Relaxed structures: In0.1875Ga0.8125As/Al0.625Ga0.375As0.5625P0.4375 on GaAs(001)

Each layer is strained to the substrate's lattice, and an alloy is one quasirandom cell.

A superlattice of the two layers (Al15As36Ga29In4P12), relaxed in r2SCAN:
96
Lattice="7.9917 0 0 0 7.9917 0 0 0 33.8921" pbc="T T T"
Ga 3.998 0.003 0.722
Ga 4.007 3.992 0.731
Ga 7.98 3.993 0.702
In 0 7.991 0.7
As 2.008 3.992 2.139
As 2.099 0 2.223
As 5.894 0.001 2.225
As 5.984 3.991 2.158
Ga 2.047 2.014 3.601
Ga 5.946 2.01 3.609
Ga 2.047 5.975 3.598
Ga 5.945 5.979 3.604
As 0.002 1.997 4.919
As 0.002 5.992 4.915
As 3.995 2.008 5.112
As 3.995 5.981 5.11
In 0.001 3.995 6.552
Ga 3.996 3.995 6.55
In 0.002 7.989 6.551
Ga 3.995 7.99 6.556
As 2.105 3.995 8.07
As 5.888 3.995 8.07
As 2.092 7.99 8.091
As 5.901 7.99 8.091
Ga 2.054 2.01 9.494
Ga 5.939 2.01 9.496
Ga 2.054 5.98 9.494
Ga 5.939 5.979 9.496
As 0.002 2.082 10.83
As 0.002 5.908 10.829
As 3.995 1.994 10.991
As 3.995 5.996 10.991
Ga 0.004 3.996 12.349
Ga 3.997 -0.001 12.42
Ga 3.993 3.995 12.404
In 0 7.991 12.371
As 1.99 3.995 13.818
As 6.004 3.996 13.799
As 2.079 0 13.911
As 5.913 0 13.911
Ga 2.011 2.018 15.285
Ga 5.982 2.03 15.27
Ga 2.014 5.973 15.283
Ga 5.979 5.962 15.27
As 4.005 2.029 16.721
As 7.984 2.012 16.678
As 4.004 5.964 16.726
As 7.986 5.981 16.679
Al 4.04 0.004 18.103
Al 7.952 0.004 18.069
Al 7.989 3.993 18.113
Al 3.998 3.994 18.172
P 6.013 0.002 19.446
As 1.983 0.003 19.459
P 1.974 3.997 19.462
P 6.017 3.994 19.458
Ga 1.95 2.045 20.837
Ga 6.041 1.996 20.79
Al 1.946 5.95 20.828
Ga 6.044 5.996 20.784
As 4.011 2.018 22.191
P 7.975 2.013 22.181
As 4.009 5.976 22.169
P 7.976 5.981 22.178
Ga 7.986 0.003 23.484
Al 7.941 3.998 23.53
Al 4.049 4.009 23.619
Ga 3.998 7.983 23.563
As 1.974 4.007 24.94
P 6.02 4.008 24.946
As 1.972 7.983 24.944
As 6.016 7.984 24.945
Al 1.988 2.001 26.34
Ga 6.005 2.046 26.298
Al 6.044 5.947 26.338
Al 1.945 5.993 26.38
As 4.01 2.004 27.732
As 7.978 2.009 27.743
As 4.01 5.991 27.727
P 7.975 5.981 27.739
Al 7.986 4.037 29.127
Al 7.938 7.949 29.09
Al 4.051 7.99 29.147
Al 3.999 4 29.154
P 1.991 4.006 30.451
P 5.999 4.005 30.454
As 1.974 7.984 30.478
P 6.019 7.982 30.497
Ga 6.039 2.021 31.798
Ga 1.949 2.059 31.827
Al 1.959 5.934 31.842
Ga 6.028 5.971 31.819
As 4.002 2.005 33.196
P 7.983 2.097 33.163
P 7.985 5.889 33.165
As 3.999 5.986 33.213
